Relaxed structures from a DFT study of (1,5-cyclooctadiene)(ethylcyclopentadienyl)iridium adsorbed on Ir(111), with a quarter layer of O in fcc hollows (2×2)

They can include metastable forms and reference structures, such as a clean host or a free molecule. Learned potentials proposed many of the starting structures, and made any amorphous part.

A slab (C15H21Ir65O4), relaxed in r2SCAN+rVV10 with the first 32 atoms held:
105
Lattice="10.8437 0 0 -5.4218 9.3909 0 0 0 32" pbc="T T F"
Ir 0 1.565 5
Ir 2.711 1.565 5
Ir 5.422 1.565 5
Ir 8.133 1.565 5
Ir -1.355 3.913 5
Ir 1.355 3.913 5
Ir 4.066 3.913 5
Ir 6.777 3.913 5
Ir -2.711 6.261 5
Ir 0 6.261 5
Ir 2.711 6.261 5
Ir 5.422 6.261 5
Ir -4.066 8.608 5
Ir -1.355 8.608 5
Ir 1.355 8.608 5
Ir 4.066 8.608 5
Ir 1.355 0.783 7.213
Ir 4.066 0.783 7.213
Ir 6.777 0.783 7.213
Ir 9.488 0.783 7.213
Ir 0 3.13 7.213
Ir 2.711 3.13 7.213
Ir 5.422 3.13 7.213
Ir 8.133 3.13 7.213
Ir -1.355 5.478 7.213
Ir 1.355 5.478 7.213
Ir 4.066 5.478 7.213
Ir 6.777 5.478 7.213
Ir -2.711 7.826 7.213
Ir 0 7.826 7.213
Ir 2.711 7.826 7.213
Ir 5.422 7.826 7.213
Ir -1.353 2.35 9.38
Ir 1.36 2.345 9.404
Ir 4.073 2.348 9.384
Ir 6.781 2.343 9.4
Ir -2.704 4.692 9.38
Ir 0 4.693 9.381
Ir 2.717 4.693 9.378
Ir 5.422 4.692 9.383
Ir -4.064 7.044 9.383
Ir -1.349 7.043 9.401
Ir 4.065 7.044 9.402
Ir 1.359 7.051 9.399
Ir -5.416 9.387 9.377
Ir -2.708 9.385 9.385
Ir 0.012 9.383 9.399
Ir 2.706 9.384 9.397
Ir 0.055 1.596 11.634
Ir 2.656 1.597 11.639
Ir 5.466 1.615 11.621
Ir 8.089 1.609 11.603
Ir -1.353 3.912 11.562
Ir 1.357 3.85 11.634
Ir 4.065 3.916 11.563
Ir 6.777 3.86 11.633
Ir -2.664 6.287 11.633
Ir -0.06 6.28 11.61
Ir 2.77 6.28 11.622
Ir 5.373 6.288 11.635
Ir -1.374 8.544 11.627
Ir 4.08 8.548 11.617
Ir -4.069 8.609 11.562
Ir 1.345 8.616 11.668
O 4.065 0.782 12.853
O 9.487 0.785 12.852
O 1.357 5.475 12.856
O 6.778 5.479 12.866
H 2.362 8.165 13.723
C 1.292 8.678 13.792
H 7.455 1.374 14.294
H 0.156 6.813 14.417
H 5.439 7.907 14.395
C 6.857 0.523 14.59
C 0.444 7.826 14.656
H 5.063 2.935 14.966
H 2.809 5.718 15.039
H 5.146 5.718 15.028
H 9.844 0.438 15.321
C 5.286 7.821 15.476
C 6.009 0.485 15.72
H 3.755 2.013 15.697
Ir 2.304 8.24 15.743
C 3.253 6.344 15.812
C 4.775 6.407 15.791
C 0 8.579 15.767
C 4.675 2.558 15.916
H -4.576 8.001 15.935
C 4.306 8.901 15.877
H -0.677 8.23 16.534
C 5.706 1.648 16.6
H 4.432 3.412 16.552
H 5.168 6.049 16.747
H 6.623 2.213 16.79
H 1.521 6.005 17.03
C 2.475 6.53 16.996
C 3.697 8.982 17.17
H 8.809 0.582 17.497
H 5.33 1.299 17.564
H 5.07 7.646 18.138
C 4.052 8.012 18.289
C 3.059 6.846 18.353
H 3.525 5.952 18.789
H 2.231 7.116 19.014
H 4.059 8.545 19.242

A slab (C15H21Ir65O4), relaxed in r2SCAN+rVV10 with the first 32 atoms held:
105
Lattice="10.8437 0 0 -5.4218 9.3909 0 0 0 32" pbc="T T F"
Ir 0 1.565 5
Ir 2.711 1.565 5
Ir 5.422 1.565 5
Ir 8.133 1.565 5
Ir -1.355 3.913 5
Ir 1.355 3.913 5
Ir 4.066 3.913 5
Ir 6.777 3.913 5
Ir -2.711 6.261 5
Ir 0 6.261 5
Ir 2.711 6.261 5
Ir 5.422 6.261 5
Ir -4.066 8.608 5
Ir -1.355 8.608 5
Ir 1.355 8.608 5
Ir 4.066 8.608 5
Ir 1.355 0.783 7.213
Ir 4.066 0.783 7.213
Ir 6.777 0.783 7.213
Ir 9.488 0.783 7.213
Ir 0 3.13 7.213
Ir 2.711 3.13 7.213
Ir 5.422 3.13 7.213
Ir 8.133 3.13 7.213
Ir -1.355 5.478 7.213
Ir 1.355 5.478 7.213
Ir 4.066 5.478 7.213
Ir 6.777 5.478 7.213
Ir -2.711 7.826 7.213
Ir 0 7.826 7.213
Ir 2.711 7.826 7.213
Ir 5.422 7.826 7.213
Ir 1.354 2.348 9.402
Ir 4.069 2.349 9.383
Ir 6.784 2.348 9.402
Ir -1.352 2.356 9.399
Ir -2.698 4.688 9.399
Ir -0.005 4.688 9.398
Ir 2.717 4.691 9.377
Ir 5.426 4.69 9.385
Ir -4.059 7.043 9.384
Ir -1.352 7.038 9.401
Ir 1.358 7.045 9.38
Ir 4.071 7.041 9.404
Ir -5.415 9.388 9.377
Ir -2.711 9.387 9.383
Ir 0.007 9.387 9.381
Ir 2.711 9.388 9.381
Ir 0.059 1.584 11.62
Ir 2.663 1.591 11.633
Ir 5.469 1.592 11.633
Ir 8.073 1.584 11.61
Ir 6.759 3.848 11.627
Ir 1.369 3.852 11.617
Ir 4.064 3.913 11.562
Ir -2.664 6.309 11.624
Ir -0.043 6.303 11.604
Ir 2.767 6.291 11.633
Ir 5.367 6.293 11.639
Ir 4.068 8.546 11.633
Ir -4.067 8.61 11.562
Ir -1.355 8.555 11.634
Ir 1.359 8.607 11.562
Ir -1.367 3.919 11.673
O 4.068 0.783 12.866
O 9.488 0.78 12.855
O 1.359 5.479 12.853
O 6.777 5.478 12.852
H -0.352 3.404 13.711
C -1.408 3.963 13.795
H -0.547 5.995 14.299
H 8.224 2.148 14.424
H 2.769 3.007 14.358
C -1.184 5.178 14.604
C 8.576 3.139 14.672
H 2.381 0.814 14.927
H 0.046 0.924 14.919
H 1.831 4.945 15.345
C 2.608 2.896 15.436
H -1.396 7.895 15.492
C 0.512 1.499 15.717
C 2.035 1.496 15.707
Ir -0.36 3.435 15.712
C 8.221 3.884 15.821
C -1.975 5.156 15.772
H 3.595 3.02 15.902
C 1.67 4.002 15.866
H -0.155 7.155 16.505
C -1.204 7.458 16.475
H 7.559 3.549 16.607
H 2.405 1.095 16.655
C -2.131 6.28 16.745
H -3.173 6.615 16.685
H 9.603 1.192 16.913
C -0.265 1.675 16.902
C 1.06 4.063 17.161
H -1.352 8.24 17.221
H 0.792 5.054 17.525
H -1.994 5.901 17.762
H 2.37 2.637 18.09
C 1.369 3.043 18.249
C 0.323 1.922 18.272
H 0.744 0.993 18.681
H -0.496 2.207 18.937
H 1.394 3.543 19.22

A slab (C15H21Ir65O4), relaxed in r2SCAN+rVV10 with the first 32 atoms held:
105
Lattice="10.8437 0 0 -5.4218 9.3909 0 0 0 32" pbc="T T F"
Ir 0 1.565 5
Ir 2.711 1.565 5
Ir 5.422 1.565 5
Ir 8.133 1.565 5
Ir -1.355 3.913 5
Ir 1.355 3.913 5
Ir 4.066 3.913 5
Ir 6.777 3.913 5
Ir -2.711 6.261 5
Ir 0 6.261 5
Ir 2.711 6.261 5
Ir 5.422 6.261 5
Ir -4.066 8.608 5
Ir -1.355 8.608 5
Ir 1.355 8.608 5
Ir 4.066 8.608 5
Ir 1.355 0.783 7.213
Ir 4.066 0.783 7.213
Ir 6.777 0.783 7.213
Ir 9.488 0.783 7.213
Ir 0 3.13 7.213
Ir 2.711 3.13 7.213
Ir 5.422 3.13 7.213
Ir 8.133 3.13 7.213
Ir -1.355 5.478 7.213
Ir 1.355 5.478 7.213
Ir 4.066 5.478 7.213
Ir 6.777 5.478 7.213
Ir -2.711 7.826 7.213
Ir 0 7.826 7.213
Ir 2.711 7.826 7.213
Ir 5.422 7.826 7.213
Ir -1.353 2.349 9.38
Ir 1.361 2.345 9.403
Ir 4.073 2.348 9.385
Ir 6.781 2.342 9.4
Ir -2.704 4.692 9.38
Ir 0 4.692 9.381
Ir 2.718 4.692 9.377
Ir 5.422 4.692 9.382
Ir -4.063 7.044 9.382
Ir -1.348 7.043 9.401
Ir 4.065 7.044 9.401
Ir 1.359 7.051 9.399
Ir -5.415 9.386 9.377
Ir -2.707 9.385 9.385
Ir 0.013 9.383 9.399
Ir 2.706 9.384 9.398
Ir 0.056 1.595 11.633
Ir 2.656 1.597 11.639
Ir 5.468 1.614 11.625
Ir 8.088 1.608 11.606
Ir 1.357 3.849 11.633
Ir -1.352 3.912 11.562
Ir 4.065 3.915 11.562
Ir 6.778 3.859 11.632
Ir -2.663 6.287 11.632
Ir -0.06 6.28 11.608
Ir 2.77 6.279 11.62
Ir 5.374 6.287 11.631
Ir -1.373 8.543 11.627
Ir 4.08 8.548 11.617
Ir -4.069 8.608 11.562
Ir 1.345 8.616 11.677
O 4.066 0.782 12.852
O 9.491 0.785 12.852
O 1.355 5.474 12.853
O 6.78 5.479 12.863
H 2.365 8.093 13.705
C 1.304 8.654 13.798
H 5.502 7.64 14.318
H 7.585 1.29 14.355
H 0.106 6.82 14.395
C 6.957 0.457 14.638
C 0.453 7.807 14.662
H 5.096 5.456 14.898
H 2.76 5.565 14.926
H 9.983 0.195 15.277
C 5.338 7.538 15.396
C 4.762 6.143 15.68
C 3.239 6.152 15.708
Ir 2.369 8.093 15.697
C 6.176 0.399 15.817
C 0.101 8.522 15.831
C 4.406 8.653 15.816
H 6.325 7.665 15.862
H 5.268 2.168 16.487
H 5.14 5.745 16.626
H -0.545 8.153 16.613
C 6.061 1.49 16.827
H 6.982 2.081 16.807
H 1.505 5.865 16.935
C 2.481 6.346 16.902
C 3.814 8.736 17.117
H 8.98 0.344 17.467
H 5.134 7.322 18.048
C 5.764 1.007 18.24
C 4.134 7.729 18.214
H 4.799 0.499 18.291
C 3.09 6.608 18.261
H 6.531 0.306 18.576
H 3.517 5.684 18.676
H 5.732 1.845 18.936
H 2.279 6.9 18.934
H 4.171 8.241 19.178

A slab (C15H21Ir65O4), relaxed in r2SCAN+rVV10 with the first 32 atoms held:
105
Lattice="10.8437 0 0 -5.4218 9.3909 0 0 0 32" pbc="T T F"
Ir 0 1.565 5
Ir 2.711 1.565 5
Ir 5.422 1.565 5
Ir 8.133 1.565 5
Ir -1.355 3.913 5
Ir 1.355 3.913 5
Ir 4.066 3.913 5
Ir 6.777 3.913 5
Ir -2.711 6.261 5
Ir 0 6.261 5
Ir 2.711 6.261 5
Ir 5.422 6.261 5
Ir -4.066 8.608 5
Ir -1.355 8.608 5
Ir 1.355 8.608 5
Ir 4.066 8.608 5
Ir 1.355 0.783 7.213
Ir 4.066 0.783 7.213
Ir 6.777 0.783 7.213
Ir 9.488 0.783 7.213
Ir 0 3.13 7.213
Ir 2.711 3.13 7.213
Ir 5.422 3.13 7.213
Ir 8.133 3.13 7.213
Ir -1.355 5.478 7.213
Ir 1.355 5.478 7.213
Ir 4.066 5.478 7.213
Ir 6.777 5.478 7.213
Ir -2.711 7.826 7.213
Ir 0 7.826 7.213
Ir 2.711 7.826 7.213
Ir 5.422 7.826 7.213
Ir 1.36 2.345 9.398
Ir 4.072 2.349 9.382
Ir 6.782 2.344 9.398
Ir -1.351 2.35 9.382
Ir -2.703 4.69 9.378
Ir 0 4.69 9.38
Ir 2.72 4.691 9.377
Ir 5.423 4.691 9.383
Ir -4.063 7.045 9.381
Ir -1.351 7.041 9.396
Ir 1.359 7.045 9.392
Ir 4.07 7.042 9.398
Ir -5.415 9.386 9.378
Ir -2.71 9.386 9.38
Ir 0.009 9.386 9.387
Ir 2.708 9.384 9.399
Ir 0.059 1.6 11.634
Ir 2.644 1.604 11.631
Ir 5.486 1.606 11.625
Ir 8.075 1.605 11.63
Ir 1.356 3.847 11.632
Ir -1.353 3.912 11.563
Ir 4.069 3.91 11.559
Ir 6.779 3.854 11.635
Ir -2.663 6.287 11.625
Ir -0.067 6.287 11.623
Ir 2.775 6.284 11.618
Ir 5.371 6.29 11.634
Ir -1.364 8.534 11.619
Ir 4.075 8.543 11.624
Ir -4.063 8.607 11.561
Ir 1.355 8.6 11.614
O 4.065 0.783 12.821
O 9.489 0.792 12.836
O 1.357 5.479 12.833
O 6.779 5.477 12.855
H 0.926 8.231 13.635
H 5.987 1.153 14.291
H -1.876 7.355 14.258
H 3.6 8.177 14.25
H -1.617 4.976 14.487
C 1.495 8.62 14.532
H 2.567 6.8 14.588
H 3.067 0.51 14.919
C 6.667 0.581 14.919
H 0.077 5.295 14.871
C 2.749 7.843 14.86
H 7.668 2.44 15.302
C -0.848 4.865 15.259
C -1.811 7.762 15.259
H 8.714 1.047 15.375
H -0.692 3.796 15.413
C 7.719 1.404 15.649
C -2.078 9.12 15.61
Ir 0.1 8.646 16.138
C -1.468 7.024 16.434
C 3.095 7.927 16.352
H 3.808 8.735 16.537
C -1.268 5.547 16.555
H 3.595 7.005 16.653
H -2.21 5.107 16.909
C -1.869 9.259 17.006
C 7.494 1.341 17.164
C 1.853 8.133 17.204
H -0.531 5.353 17.34
H 6.834 2.161 17.461
C -1.457 7.974 17.511
C 6.827 0.049 17.591
H 3.434 0.773 17.582
H 8.435 1.488 17.713
H 1.64 7.327 17.905
H -1.245 7.741 18.545
H 6.322 0.119 18.554

The free adsorbate (C15H21Ir), relaxed in r2SCAN+rVV10:
37
C15H21Ir
Ir -0.135 -0.379 -0.399
C -0.992 1.159 -1.84
C -1.691 1.277 -0.592
C -1.783 2.511 0.245
C -2.905 3.438 -0.228
C -2.345 0.037 -0.354
C -2.012 -0.855 -1.432
C -1.207 -0.135 -2.377
H -0.389 1.937 -2.286
H -1.949 2.228 1.288
H -0.828 3.044 0.213
H -2.744 3.747 -1.262
H -2.958 4.336 0.39
H -3.871 2.933 -0.179
H -2.974 -0.192 0.493
H -2.373 -1.866 -1.552
H -0.825 -0.514 -3.312
C 2.495 -2 -0.361
C 2.902 -0.538 -0.578
C 1.801 0.417 -0.166
C 1.141 0.368 1.11
C 1.537 -0.637 2.187
C 0.66 -1.892 2.119
C 0.139 -2.134 0.718
C 0.981 -2.166 -0.449
H 2.973 -2.632 -1.112
H 2.848 -2.366 0.606
H 3.841 -0.302 -0.058
H 3.092 -0.376 -1.642
H 1.885 1.401 -0.627
H 0.771 1.317 1.493
H 1.439 -0.17 3.17
H 2.594 -0.891 2.082
H -0.207 -1.757 2.771
H 1.195 -2.775 2.497
H -0.749 -2.765 0.688
H 0.645 -2.807 -1.262

A slab (C15H21Ir65O4), relaxed in rev-vdW-DF2 with the first 32 atoms held:
105
Lattice="10.9141 0 0 -5.4571 9.4519 0 0 0 32.208" pbc="T T F"
Ir 0 1.575 5.032
Ir 2.729 1.575 5.032
Ir 5.457 1.575 5.032
Ir 8.186 1.575 5.032
Ir -1.364 3.938 5.032
Ir 1.364 3.938 5.032
Ir 4.092 3.938 5.032
Ir 6.821 3.938 5.032
Ir -2.729 6.302 5.032
Ir 0 6.302 5.032
Ir 2.729 6.302 5.032
Ir 5.457 6.302 5.032
Ir -4.092 8.664 5.032
Ir -1.364 8.664 5.032
Ir 1.364 8.664 5.032
Ir 4.092 8.664 5.032
Ir 1.364 0.788 7.26
Ir 4.092 0.788 7.26
Ir 6.821 0.788 7.26
Ir 9.55 0.788 7.26
Ir 0 3.15 7.26
Ir 2.729 3.15 7.26
Ir 5.457 3.15 7.26
Ir 8.186 3.15 7.26
Ir -1.364 5.514 7.26
Ir 1.364 5.514 7.26
Ir 4.092 5.514 7.26
Ir 6.821 5.514 7.26
Ir -2.729 7.877 7.26
Ir 0 7.877 7.26
Ir 2.729 7.877 7.26
Ir 5.457 7.877 7.26
Ir -1.363 2.364 9.442
Ir 4.098 2.362 9.446
Ir -2.724 4.723 9.442
Ir 0 4.724 9.443
Ir 2.734 4.723 9.438
Ir 5.457 4.724 9.444
Ir -4.091 7.089 9.445
Ir -5.452 9.448 9.438
Ir -2.725 9.447 9.446
Ir 1.368 2.36 9.472
Ir 6.824 2.358 9.469
Ir -1.359 7.089 9.469
Ir 1.367 7.097 9.46
Ir 4.091 7.089 9.469
Ir 0.012 9.444 9.462
Ir 2.722 9.445 9.459
Ir -1.362 3.937 11.636
Ir 4.091 3.94 11.637
Ir -4.096 8.664 11.636
Ir 0.049 1.603 11.706
Ir 2.678 1.604 11.712
Ir 5.495 1.622 11.695
Ir 8.147 1.616 11.678
Ir 1.365 3.879 11.706
Ir 6.821 3.889 11.706
Ir -2.687 6.325 11.706
Ir -0.055 6.314 11.68
Ir 2.783 6.317 11.692
Ir 5.413 6.325 11.708
Ir -1.384 8.605 11.7
Ir 4.107 8.609 11.69
Ir 1.35 8.671 11.743
O 4.09 0.787 12.948
O 9.551 0.789 12.948
O 1.369 5.506 12.948
O 6.822 5.513 12.959
H 2.372 8.2 13.771
C 1.312 8.707 13.894
H 7.518 1.344 14.423
H 0.165 6.826 14.493
H 5.472 7.933 14.562
C 6.91 0.485 14.707
C 0.457 7.844 14.744
H 5.035 2.905 15.139
H 2.832 5.724 15.141
H 5.178 5.725 15.176
H 9.897 0.403 15.507
C 5.302 7.835 15.647
C 6.048 0.439 15.834
H 3.754 1.935 15.886
C 3.263 6.345 15.937
C 4.789 6.412 15.943
Ir 2.303 8.248 15.871
C -0.003 8.591 15.861
C 4.312 8.91 16.05
C 4.676 2.496 16.096
H 6.285 8.012 16.125
H -0.697 8.233 16.62
C 5.742 1.589 16.737
H 4.431 3.336 16.761
H 6.661 2.171 16.919
H 5.171 6.045 16.91
H 1.497 5.98 17.119
C 2.456 6.513 17.11
C 3.679 8.974 17.338
H 8.817 0.516 17.675
H 5.392 1.216 17.713
H 5.037 7.619 18.327
C 3.009 6.82 18.487
C 4.008 7.989 18.457
H 3.467 5.916 18.931
H 2.159 7.086 19.136
H 3.993 8.515 19.423

A slab (C15H21Ir65O4), relaxed in vdW-DF2 with the first 32 atoms held:
105
Lattice="11.2731 0 0 -5.6365 9.7628 0 0 0 33.2672" pbc="T T F"
Ir 0 1.627 5.198
Ir 2.818 1.627 5.198
Ir 5.637 1.627 5.198
Ir 8.455 1.627 5.198
Ir -1.409 4.068 5.198
Ir 1.409 4.068 5.198
Ir 4.227 4.068 5.198
Ir 7.045 4.068 5.198
Ir -2.818 6.509 5.198
Ir 0 6.509 5.198
Ir 2.818 6.509 5.198
Ir 5.637 6.509 5.198
Ir -4.227 8.949 5.198
Ir -1.409 8.949 5.198
Ir 1.409 8.949 5.198
Ir 4.227 8.949 5.198
Ir 1.409 0.814 7.499
Ir 4.227 0.814 7.499
Ir 7.045 0.814 7.499
Ir 9.864 0.814 7.499
Ir 0 3.254 7.499
Ir 2.818 3.254 7.499
Ir 5.637 3.254 7.499
Ir 8.455 3.254 7.499
Ir -1.409 5.695 7.499
Ir 1.409 5.695 7.499
Ir 4.227 5.695 7.499
Ir 7.045 5.695 7.499
Ir -2.818 8.136 7.499
Ir 0 8.136 7.499
Ir 2.818 8.136 7.499
Ir 5.637 8.136 7.499
Ir -1.408 2.442 9.743
Ir 4.233 2.438 9.746
Ir -2.811 4.878 9.74
Ir 0 4.881 9.743
Ir 2.826 4.877 9.737
Ir 5.637 4.879 9.743
Ir -4.225 7.322 9.744
Ir -5.628 9.758 9.736
Ir -2.814 9.76 9.747
Ir 1.411 2.44 9.775
Ir 7.046 2.438 9.764
Ir -1.407 7.324 9.766
Ir 1.411 7.329 9.765
Ir 4.224 7.324 9.765
Ir 0.016 9.753 9.767
Ir 2.814 9.758 9.763
Ir -1.403 4.065 12.007
Ir 4.229 4.067 12.007
Ir -4.225 8.949 12.007
Ir 0.093 1.679 12.118
Ir 2.719 1.684 12.12
Ir 5.725 1.701 12.101
Ir 8.369 1.703 12.08
Ir 1.411 3.961 12.118
Ir 7.047 3.982 12.114
Ir -0.109 6.548 12.086
Ir 2.926 6.543 12.09
Ir -2.743 6.55 12.116
Ir 5.556 6.555 12.117
Ir -1.428 8.835 12.108
Ir 4.255 8.841 12.086
Ir 1.394 8.959 12.105
O 4.23 0.813 13.254
O 9.86 0.809 13.257
O 1.413 5.7 13.256
O 7.042 5.696 13.298
H 2.462 8.444 14.153
C 1.531 8.918 14.493
H 7.905 1.247 14.973
H 0.308 7.09 15.054
C 7.26 0.423 15.237
C 0.587 8.106 15.281
H 5.356 2.976 15.386
H 5.586 8.063 15.433
H 3.995 2.031 15.991
H 2.895 5.911 16.1
H 5.235 5.888 16.156
H 10.244 0.297 16.271
C 6.262 0.458 16.252
C 4.889 2.582 16.292
C 0.001 8.932 16.28
C 5.409 8.023 16.512
Ir 2.384 8.527 16.639
H 4.587 3.425 16.918
C 3.315 6.566 16.861
C 4.854 6.614 16.878
C 4.445 9.158 16.86
H 6.385 8.187 16.991
H -0.789 8.639 16.956
C 5.875 1.664 17.068
H 6.772 2.236 17.325
H 5.222 6.299 17.86
H 5.418 1.34 18.007
H 1.526 6.315 18.031
C 2.489 6.821 18.006
C 3.795 9.32 18.129
H 9.136 0.569 18.398
H 5.06 7.984 19.271
C 4.044 8.383 19.323
C 3.012 7.221 19.384
H 3.444 6.352 19.899
H 2.153 7.539 19.982
H 3.989 8.961 20.248

A slab (Ir64O4), relaxed in rev-vdW-DF2 with the first 32 atoms held:
68
Lattice="10.9141 0 0 -5.4571 9.4519 0 0 0 32.208" pbc="T T F"
Ir 0 1.575 5.032
Ir 2.729 1.575 5.032
Ir 5.457 1.575 5.032
Ir 8.186 1.575 5.032
Ir -1.364 3.938 5.032
Ir 1.364 3.938 5.032
Ir 4.092 3.938 5.032
Ir 6.821 3.938 5.032
Ir -2.729 6.302 5.032
Ir 0 6.302 5.032
Ir 2.729 6.302 5.032
Ir 5.457 6.302 5.032
Ir -4.092 8.664 5.032
Ir -1.364 8.664 5.032
Ir 1.364 8.664 5.032
Ir 4.092 8.664 5.032
Ir 1.364 0.788 7.26
Ir 4.092 0.788 7.26
Ir 6.821 0.788 7.26
Ir 9.55 0.788 7.26
Ir 0 3.15 7.26
Ir 2.729 3.15 7.26
Ir 5.457 3.15 7.26
Ir 8.186 3.15 7.26
Ir -1.364 5.514 7.26
Ir 1.364 5.514 7.26
Ir 4.092 5.514 7.26
Ir 6.821 5.514 7.26
Ir -2.729 7.877 7.26
Ir 0 7.877 7.26
Ir 2.729 7.877 7.26
Ir 5.457 7.877 7.26
Ir -1.361 2.364 9.446
Ir 4.096 2.364 9.445
Ir -2.722 4.722 9.442
Ir 0.001 4.723 9.445
Ir 2.735 4.722 9.442
Ir 5.458 4.723 9.445
Ir -4.089 7.09 9.445
Ir 1.368 7.09 9.445
Ir -5.451 9.448 9.442
Ir -2.728 9.449 9.445
Ir 0.006 9.448 9.442
Ir 2.729 9.449 9.445
Ir 1.367 2.361 9.463
Ir 6.824 2.361 9.463
Ir -1.362 7.088 9.463
Ir 4.096 7.088 9.463
Ir -1.363 3.938 11.635
Ir 4.094 3.938 11.635
Ir -4.092 8.664 11.635
Ir 1.366 8.664 11.635
Ir 0.055 1.608 11.705
Ir 2.67 1.609 11.708
Ir 5.512 1.608 11.705
Ir 8.127 1.609 11.708
Ir 1.364 3.875 11.705
Ir 6.821 3.874 11.705
Ir -2.673 6.334 11.706
Ir -0.059 6.335 11.708
Ir 2.783 6.333 11.705
Ir 5.398 6.335 11.708
Ir -1.365 8.601 11.705
Ir 4.092 8.601 11.706
O 4.092 0.788 12.921
O 9.55 0.788 12.921
O 1.364 5.513 12.921
O 6.82 5.514 12.921

A slab (Ir64O4), relaxed in vdW-DF2 with the first 32 atoms held:
68
Lattice="11.2731 0 0 -5.6365 9.7628 0 0 0 33.2672" pbc="T T F"
Ir 0 1.627 5.198
Ir 2.818 1.627 5.198
Ir 5.637 1.627 5.198
Ir 8.455 1.627 5.198
Ir -1.409 4.068 5.198
Ir 1.409 4.068 5.198
Ir 4.227 4.068 5.198
Ir 7.045 4.068 5.198
Ir -2.818 6.509 5.198
Ir 0 6.509 5.198
Ir 2.818 6.509 5.198
Ir 5.637 6.509 5.198
Ir -4.227 8.949 5.198
Ir -1.409 8.949 5.198
Ir 1.409 8.949 5.198
Ir 4.227 8.949 5.198
Ir 1.409 0.814 7.499
Ir 4.227 0.814 7.499
Ir 7.045 0.814 7.499
Ir 9.864 0.814 7.499
Ir 0 3.254 7.499
Ir 2.818 3.254 7.499
Ir 5.637 3.254 7.499
Ir 8.455 3.254 7.499
Ir -1.409 5.695 7.499
Ir 1.409 5.695 7.499
Ir 4.227 5.695 7.499
Ir 7.045 5.695 7.499
Ir -2.818 8.136 7.499
Ir 0 8.136 7.499
Ir 2.818 8.136 7.499
Ir 5.637 8.136 7.499
Ir -1.407 2.441 9.747
Ir 4.229 2.442 9.747
Ir -2.811 4.877 9.742
Ir 0 4.88 9.747
Ir 2.826 4.877 9.741
Ir 5.637 4.88 9.747
Ir -4.226 7.323 9.747
Ir 1.411 7.323 9.747
Ir -5.63 9.759 9.742
Ir -2.818 9.761 9.747
Ir 0.007 9.759 9.742
Ir 2.818 9.761 9.747
Ir 1.409 2.441 9.77
Ir 7.045 2.441 9.77
Ir -1.41 7.322 9.769
Ir 4.227 7.322 9.769
Ir -1.407 4.067 12.006
Ir 4.229 4.067 12.006
Ir -4.226 8.948 12.006
Ir 1.411 8.948 12.006
Ir 0.094 1.683 12.111
Ir 2.715 1.687 12.113
Ir 5.73 1.683 12.111
Ir 8.352 1.687 12.113
Ir 1.408 3.959 12.111
Ir 7.044 3.959 12.111
Ir -2.725 6.564 12.112
Ir -0.103 6.568 12.113
Ir 2.912 6.564 12.111
Ir 5.533 6.568 12.113
Ir -1.41 8.841 12.111
Ir 4.226 8.841 12.111
O 4.225 0.816 13.241
O 9.862 0.816 13.24
O 1.406 5.696 13.241
O 7.043 5.697 13.241
